Relaxed structures from a DFT study of Nb on Ti's site at the stacking fault on (001) in TiSi2 (Fddd)

They can include metastable forms and reference structures, such as a clean host or a free molecule. Learned potentials proposed many of the starting structures, and made any amorphous part.

A guest at one site (NbSi72Ti35), relaxed in r2SCAN:
108
Lattice="7.1151 4.1322 0 -7.1573 4.1322 0 -1.1788 -2.0661 25.6527" pbc="T T T"
Si 1.16 0.674 1.022
Ti -1.198 2.067 1.025
Ti 3.559 2.067 1.024
Si -3.56 3.457 1.022
Si 1.198 3.457 1.022
Si 5.955 3.457 1.022
Si -1.24 4.806 1.022
Si 3.518 4.806 1.022
Ti 1.159 6.199 1.024
Si 0.016 1.389 3.154
Si -2.417 2.739 3.154
Si 2.341 2.739 3.154
Ti -4.781 4.129 3.15
Ti -0.023 4.129 3.15
Ti 4.734 4.129 3.15
Si -2.383 5.522 3.154
Si 2.374 5.521 3.154
Si -0.059 6.871 3.154
Ti 0.001 -0.001 5.283
Si -2.361 1.385 5.281
Si 2.397 1.386 5.28
Si -4.797 2.739 5.28
Si -0.04 2.739 5.28
Si 4.717 2.739 5.281
Ti -2.399 4.131 5.282
Ti 2.359 4.131 5.283
Si -0.003 5.518 5.28
Si -1.23 0.671 7.415
Ti -3.581 2.061 7.399
Ti 1.177 2.061 7.397
Si -5.927 3.454 7.415
Si -1.168 3.456 7.414
Si 3.588 3.453 7.415
Si -3.632 4.801 7.415
Si 1.127 4.803 7.415
Ti -1.223 6.193 7.398
Si 1.159 0.686 9.551
Ti -1.197 2.065 9.562
Ti 3.562 2.062 9.563
Si -3.546 3.436 9.553
Si 1.203 3.435 9.551
Si 5.967 3.434 9.551
Si -1.25 4.819 9.554
Si 3.511 4.82 9.552
Ti 1.161 6.195 9.562
Si 0.005 1.3 11.691
Si -2.414 2.794 11.704
Si 2.357 2.828 11.689
Ti -4.775 4.126 11.684
Ti -0.02 4.13 11.683
Ti 4.739 4.128 11.677
Si -2.381 5.466 11.706
Si 2.375 5.457 11.705
Si -0.055 6.936 11.702
Si -1.234 0.735 13.857
Ti -3.588 2.071 13.884
Nb 1.177 2.071 13.886
Si -5.945 3.396 13.864
Si -1.204 3.408 13.86
Si 3.587 3.403 13.859
Si -3.601 4.861 13.857
Si 1.141 4.874 13.861
Ti -1.216 6.203 13.884
Ti -0.005 0.003 16
Si -2.354 1.384 16.014
Si 2.438 1.372 16.03
Si -4.809 2.762 16.017
Si -0.086 2.77 16.031
Si 4.707 2.758 16.015
Ti -2.404 4.135 16.005
Ti 2.355 4.134 15.999
Si 0.004 5.513 16.016
Ti -2.377 0.005 18.17
Si -4.726 1.396 18.153
Si 0.032 1.392 18.155
Si -7.189 2.744 18.154
Si -2.434 2.744 18.155
Si 2.325 2.747 18.155
Ti -4.778 4.135 18.174
Ti -0.017 4.14 18.174
Si -2.365 5.528 18.155
Si -1.16 -0.673 20.288
Si -3.596 0.68 20.288
Si 1.161 0.68 20.29
Ti -5.959 2.067 20.285
Ti -1.201 2.067 20.284
Ti 3.556 2.067 20.284
Si -3.56 3.459 20.289
Si 1.198 3.459 20.29
Si -1.239 4.812 20.289
Si -1.216 0.677 22.414
Ti -3.576 2.069 22.418
Ti 1.181 2.069 22.419
Si -5.94 3.459 22.415
Si -1.182 3.459 22.415
Si 3.575 3.459 22.414
Si -3.616 4.809 22.415
Si 1.141 4.809 22.415
Ti -1.219 6.201 22.418
Ti -0.001 -0.001 24.544
Si -2.36 1.392 24.547
Si 2.398 1.392 24.547
Si -4.797 2.741 24.547
Si -0.04 2.742 24.547
Si 4.718 2.742 24.546
Ti -2.401 4.131 24.544
Ti 2.356 4.131 24.544
Si -0.003 5.524 24.547

A guest at one site (NbSi72Ti35), relaxed in r2SCAN:
108
Lattice="7.1151 4.1322 0 -7.1573 4.1322 0 -1.1788 -2.0661 25.6527" pbc="T T T"
Si 1.16 0.674 1.023
Ti -1.198 2.067 1.025
Ti 3.559 2.067 1.025
Si -3.56 3.457 1.023
Si 1.198 3.457 1.023
Si 5.955 3.457 1.023
Si -1.24 4.807 1.023
Si 3.518 4.807 1.023
Ti 1.159 6.199 1.026
Si 0.016 1.39 3.155
Si -2.417 2.739 3.155
Si 2.34 2.739 3.155
Ti -4.781 4.129 3.151
Ti -0.023 4.129 3.151
Ti 4.734 4.129 3.152
Si -2.384 5.522 3.155
Si 2.374 5.521 3.155
Si -0.059 6.871 3.155
Ti 0 -0.001 5.284
Si -2.361 1.385 5.282
Si 2.396 1.386 5.282
Si -4.798 2.74 5.282
Si -0.041 2.74 5.282
Si 4.717 2.739 5.282
Ti -2.4 4.131 5.285
Ti 2.358 4.131 5.285
Si -0.004 5.518 5.282
Si -1.232 0.67 7.417
Ti -3.581 2.061 7.399
Ti 1.176 2.061 7.399
Si -5.927 3.454 7.416
Si -1.17 3.454 7.417
Si 3.588 3.454 7.417
Si -3.631 4.802 7.417
Si 1.126 4.802 7.417
Ti -1.223 6.193 7.399
Si 1.152 0.686 9.553
Ti -1.196 2.062 9.566
Ti 3.561 2.063 9.564
Si -3.55 3.435 9.552
Si 1.207 3.434 9.554
Si 5.966 3.436 9.552
Si -1.246 4.819 9.555
Si 3.511 4.819 9.553
Ti 1.16 6.196 9.565
Si 0.022 1.33 11.705
Si -2.415 2.802 11.701
Si 2.344 2.8 11.702
Ti -4.776 4.13 11.677
Ti -0.019 4.128 11.679
Ti 4.738 4.126 11.677
Si -2.382 5.46 11.705
Si 2.377 5.459 11.704
Si -0.06 6.931 11.703
Si -1.239 0.763 13.838
Si -5.923 3.374 13.841
Ti -3.581 2.071 13.878
Ti 1.176 2.073 13.884
Si -1.192 3.396 13.856
Si 3.57 3.397 13.854
Si -3.618 4.872 13.852
Si 1.144 4.872 13.854
Ti -1.223 6.202 13.885
Nb -0.004 0.003 16
Si -2.367 1.39 16.01
Si 2.411 1.385 16.008
Si -4.795 2.753 16.011
Si -0.058 2.776 16.012
Si 4.698 2.758 16.009
Ti -2.407 4.14 16
Ti 2.356 4.13 16
Si 0.011 5.498 16.011
Ti -2.379 0.004 18.167
Si -4.729 1.394 18.152
Si 0.048 1.425 18.168
Si -7.204 2.715 18.168
Si -2.427 2.746 18.153
Si 2.325 2.744 18.156
Ti -4.773 4.138 18.167
Ti -0.018 4.138 18.172
Si -2.366 5.528 18.155
Si -1.163 -0.668 20.291
Si -3.598 0.68 20.289
Si 1.165 0.675 20.291
Ti -5.955 2.068 20.29
Ti -1.203 2.067 20.29
Ti 3.557 2.067 20.288
Si -3.557 3.46 20.289
Si 1.201 3.463 20.291
Si -1.24 4.809 20.291
Si -1.215 0.677 22.418
Ti -3.576 2.069 22.42
Ti 1.182 2.069 22.418
Si -5.94 3.459 22.418
Si -1.182 3.459 22.417
Si 3.576 3.459 22.415
Si -3.616 4.809 22.416
Si 1.142 4.809 22.417
Ti -1.218 6.202 22.418
Ti -0.001 -0.001 24.546
Si -2.359 1.392 24.548
Si 2.398 1.392 24.548
Si -4.797 2.742 24.548
Si -0.038 2.741 24.548
Si 4.718 2.742 24.548
Ti -2.401 4.131 24.545
Ti 2.357 4.132 24.545
Si -0.003 5.524 24.548

A guest at one site (NbSi72Ti35), relaxed in r2SCAN:
108
Lattice="7.1151 4.1322 0 -7.1573 4.1322 0 -1.1788 -2.0661 25.6527" pbc="T T T"
Si 1.16 0.675 1.024
Ti -1.199 2.067 1.027
Ti 3.559 2.067 1.028
Si -3.56 3.456 1.024
Si 1.197 3.456 1.024
Si 5.955 3.456 1.024
Si -1.239 4.807 1.024
Si 3.518 4.807 1.024
Ti 1.16 6.199 1.027
Si 0.016 1.389 3.157
Si -2.417 2.739 3.156
Si 2.341 2.739 3.156
Ti -4.78 4.129 3.152
Ti -0.023 4.129 3.153
Ti 4.734 4.129 3.152
Si -2.383 5.522 3.157
Si 2.374 5.522 3.156
Si -0.059 6.872 3.156
Ti 0.001 -0.001 5.286
Si -2.361 1.386 5.282
Si 2.397 1.386 5.283
Si -4.797 2.74 5.282
Si -0.04 2.739 5.283
Si 4.717 2.739 5.282
Ti -2.399 4.131 5.285
Ti 2.359 4.131 5.285
Si -0.003 5.518 5.282
Si -1.231 0.67 7.418
Ti -3.581 2.061 7.4
Ti 1.177 2.061 7.4
Si -5.927 3.455 7.417
Si -1.169 3.455 7.417
Si 3.588 3.455 7.417
Si -3.631 4.802 7.417
Si 1.127 4.802 7.418
Ti -1.223 6.194 7.4
Si 1.154 0.687 9.554
Ti -1.197 2.064 9.564
Ti 3.56 2.064 9.565
Si -3.55 3.435 9.553
Si 1.208 3.435 9.554
Si 5.965 3.435 9.554
Si -1.247 4.82 9.555
Si 3.512 4.819 9.555
Ti 1.162 6.195 9.565
Si 0.018 1.328 11.704
Si -2.413 2.801 11.702
Si 2.343 2.799 11.703
Ti -4.777 4.128 11.679
Ti -0.02 4.129 11.68
Ti 4.739 4.127 11.681
Si -2.381 5.462 11.705
Si 2.377 5.462 11.706
Si -0.056 6.932 11.703
Si -1.218 0.742 13.853
Ti -3.578 2.071 13.877
Ti 1.174 2.071 13.877
Si -5.947 3.403 13.853
Si -1.186 3.394 13.855
Si 3.571 3.399 13.855
Si -3.615 4.866 13.851
Si 1.139 4.87 13.852
Ti -1.223 6.203 13.877
Ti -0.005 0.002 15.998
Si -2.356 1.376 16.006
Si 2.423 1.407 15.988
Si -4.828 2.735 15.989
Si -0.049 2.766 16.007
Si 4.703 2.762 16.004
Ti -2.402 4.135 15.998
Ti 2.354 4.135 15.995
Si 0.008 5.513 16.003
Si 0.02 1.408 18.146
Si -7.196 2.74 18.15
Si -2.42 2.731 18.147
Si -2.361 5.532 18.149
Ti -2.375 0.001 18.167
Si -4.721 1.382 18.15
Si 2.322 2.757 18.15
Nb -4.777 4.137 18.169
Ti -0.021 4.142 18.166
Si -1.16 -0.671 20.292
Si -3.595 0.68 20.289
Si 1.122 0.682 20.307
Ti -5.959 2.067 20.285
Ti -1.201 2.067 20.287
Ti 3.557 2.067 20.285
Si -3.522 3.457 20.307
Si 1.196 3.459 20.289
Si -1.239 4.81 20.292
Si -1.22 0.677 22.419
Ti -3.578 2.066 22.426
Ti 1.183 2.072 22.426
Si -5.937 3.454 22.42
Si -1.178 3.459 22.419
Si 3.577 3.459 22.418
Si -3.619 4.813 22.42
Si 1.139 4.808 22.418
Ti -1.219 6.201 22.423
Ti -0.001 -0.001 24.546
Si 4.719 2.742 24.55
Ti -2.401 4.132 24.546
Ti 2.356 4.131 24.547
Si -0.003 5.524 24.55
Si -2.361 1.391 24.551
Si 2.397 1.391 24.552
Si -4.796 2.742 24.552
Si -0.039 2.742 24.551

A guest at one site (NbSi72Ti35), relaxed in r2SCAN:
108
Lattice="7.1151 4.1322 0 -7.1573 4.1322 0 -1.1788 -2.0661 25.6527" pbc="T T T"
Si 1.159 0.674 1.026
Ti -1.198 2.067 1.031
Ti 3.558 2.064 1.033
Si -3.559 3.457 1.027
Si 1.2 3.451 1.029
Si 5.959 3.456 1.028
Si -1.243 4.806 1.028
Si 3.516 4.812 1.029
Ti 1.161 6.202 1.033
Si 0.016 1.389 3.159
Si -2.416 2.739 3.159
Si 2.341 2.739 3.161
Ti -4.781 4.129 3.155
Ti -0.023 4.128 3.153
Ti 4.734 4.129 3.154
Si -2.384 5.521 3.16
Si 2.372 5.521 3.161
Si -0.059 6.871 3.16
Ti 0.001 -0.002 5.288
Si -2.361 1.385 5.285
Si 2.396 1.385 5.285
Si -4.798 2.739 5.285
Si -0.041 2.739 5.285
Si 4.717 2.739 5.285
Ti -2.4 4.13 5.288
Ti 2.358 4.13 5.289
Si -0.004 5.516 5.285
Si -1.231 0.67 7.42
Ti -3.582 2.06 7.402
Ti 1.176 2.061 7.402
Si -5.928 3.454 7.42
Si -1.17 3.454 7.42
Si 3.588 3.454 7.42
Si -3.631 4.801 7.42
Si 1.126 4.802 7.42
Ti -1.224 6.193 7.403
Si 1.154 0.687 9.557
Ti -1.197 2.063 9.568
Ti 3.561 2.063 9.568
Si -3.549 3.434 9.556
Si 1.208 3.434 9.556
Si 5.965 3.434 9.557
Si -1.246 4.818 9.557
Si 3.511 4.818 9.557
Ti 1.161 6.195 9.568
Si 0.018 1.328 11.708
Si -2.414 2.8 11.706
Si 2.344 2.799 11.706
Ti -4.776 4.127 11.683
Ti -0.019 4.127 11.682
Ti 4.738 4.127 11.682
Si -2.382 5.46 11.709
Si 2.376 5.461 11.709
Si -0.056 6.931 11.706
Si -1.218 0.738 13.855
Ti -3.581 2.071 13.882
Ti 1.176 2.071 13.88
Si -5.945 3.399 13.858
Si -1.187 3.4 13.858
Si 3.57 3.399 13.858
Si -3.618 4.869 13.855
Si 1.139 4.87 13.855
Ti -1.224 6.203 13.882
Ti -0.003 0.004 15.997
Si -2.354 1.379 16.007
Si 2.403 1.379 16.004
Si -4.808 2.765 16.006
Si -0.05 2.765 16.005
Si 4.707 2.765 16.008
Ti -2.404 4.135 15.996
Ti 2.354 4.135 15.997
Si 0.003 5.511 16.005
Si -4.725 1.401 18.143
Si 0.028 1.402 18.141
Si -7.19 2.74 18.143
Si -2.431 2.743 18.144
Si 2.33 2.74 18.142
Si -2.368 5.53 18.143
Ti -2.376 0.006 18.161
Ti -4.773 4.138 18.158
Ti -0.022 4.138 18.158
Si -1.156 -0.673 20.278
Si 1.143 0.648 20.263
Si -3.599 0.682 20.278
Ti -5.958 2.068 20.278
Ti -1.201 2.067 20.281
Ti 3.558 2.069 20.281
Si -3.56 3.457 20.281
Si 1.216 3.491 20.264
Si -1.237 4.816 20.281
Si -1.226 0.671 22.413
Ti -3.574 2.066 22.417
Nb 1.182 2.07 22.417
Si -5.933 3.445 22.415
Si -1.191 3.472 22.411
Si 3.587 3.466 22.412
Si -3.606 4.796 22.411
Si 1.135 4.823 22.415
Ti -1.22 6.206 22.416
Ti -0.002 -0.001 24.544
Ti -2.401 4.132 24.547
Ti 2.358 4.132 24.544
Si -2.36 1.394 24.553
Si 2.434 1.392 24.568
Si -4.794 2.741 24.55
Si -0.075 2.742 24.568
Si 4.719 2.739 24.553
Si -0.004 5.525 24.551

A guest at one site (NbSi72Ti35), relaxed in r2SCAN:
108
Lattice="7.1151 4.1322 0 -7.1573 4.1322 0 -1.1788 -2.0661 25.6527" pbc="T T T"
Si 1.143 0.642 1.043
Ti -1.199 2.066 1.026
Ti 3.559 2.067 1.026
Si -3.561 3.454 1.026
Si 1.215 3.488 1.043
Si 5.957 3.455 1.029
Si -1.239 4.809 1.026
Si 3.515 4.807 1.029
Ti 1.159 6.199 1.029
Si 0.012 1.393 3.162
Si -2.418 2.738 3.16
Si 2.344 2.734 3.162
Ti -4.778 4.128 3.159
Ti -0.027 4.129 3.159
Ti 4.734 4.129 3.157
Si -2.383 5.522 3.16
Si 2.375 5.524 3.161
Si -0.061 6.868 3.161
Ti 0.001 -0.001 5.288
Si -2.361 1.385 5.286
Si 2.396 1.384 5.288
Si -4.798 2.739 5.287
Si -0.04 2.74 5.288
Si 4.717 2.739 5.286
Ti -2.399 4.131 5.289
Ti 2.358 4.13 5.288
Si -0.003 5.517 5.287
Si -1.231 0.67 7.421
Ti -3.581 2.061 7.403
Ti 1.177 2.06 7.405
Si -5.927 3.454 7.422
Si -1.17 3.454 7.422
Si 3.588 3.454 7.421
Si -3.631 4.802 7.422
Si 1.127 4.802 7.422
Ti -1.224 6.193 7.403
Si 1.154 0.686 9.559
Ti -1.197 2.063 9.569
Ti 3.561 2.063 9.569
Si -3.549 3.435 9.558
Si 1.208 3.434 9.558
Si 5.965 3.434 9.558
Si -1.247 4.819 9.558
Si 3.511 4.819 9.559
Ti 1.161 6.195 9.57
Si 0.018 1.329 11.71
Si -2.413 2.8 11.708
Si 2.344 2.799 11.708
Ti -4.776 4.127 11.684
Ti -0.019 4.128 11.683
Ti 4.738 4.127 11.684
Si -2.382 5.46 11.711
Si 2.376 5.461 11.71
Si -0.056 6.932 11.708
Si -1.218 0.738 13.857
Ti -3.581 2.071 13.883
Ti 1.177 2.071 13.883
Si -5.944 3.399 13.859
Si -1.187 3.399 13.859
Si 3.571 3.399 13.859
Si -3.617 4.87 13.857
Si 1.14 4.87 13.857
Ti -1.223 6.204 13.883
Ti -0.003 0.003 15.996
Si -2.354 1.379 16.008
Si 2.405 1.379 16.008
Si -4.808 2.765 16.009
Si -0.05 2.765 16.009
Si 4.707 2.764 16.009
Ti -2.403 4.136 15.997
Ti 2.354 4.135 15.998
Si 0.004 5.512 16.008
Si -4.726 1.396 18.144
Si 0.031 1.396 18.143
Si -7.187 2.745 18.143
Si -2.43 2.745 18.144
Si 2.327 2.744 18.146
Si -2.369 5.529 18.145
Ti -2.376 0.006 18.164
Ti -4.777 4.138 18.164
Ti -0.019 4.138 18.163
Si -1.158 -0.679 20.278
Si -3.601 0.681 20.279
Si 1.16 0.687 20.278
Ti -5.96 2.065 20.274
Ti -1.199 2.071 20.274
Ti 3.557 2.068 20.276
Si -3.555 3.459 20.279
Si 1.2 3.46 20.28
Si -1.241 4.813 20.28
Si -1.252 0.678 22.391
Ti -3.576 2.07 22.412
Ti 1.183 2.07 22.415
Si -5.904 3.459 22.39
Si -1.185 3.46 22.408
Si 3.575 3.462 22.405
Si -3.616 4.807 22.406
Si 1.144 4.809 22.408
Ti -1.22 6.201 22.415
Nb -0.001 -0.001 24.543
Si -2.37 1.404 24.548
Si 2.408 1.398 24.546
Si -4.787 2.729 24.548
Si 4.707 2.735 24.546
Si -0.046 2.757 24.544
Ti -2.404 4.135 24.543
Ti 2.358 4.127 24.543
Si 0.004 5.509 24.544
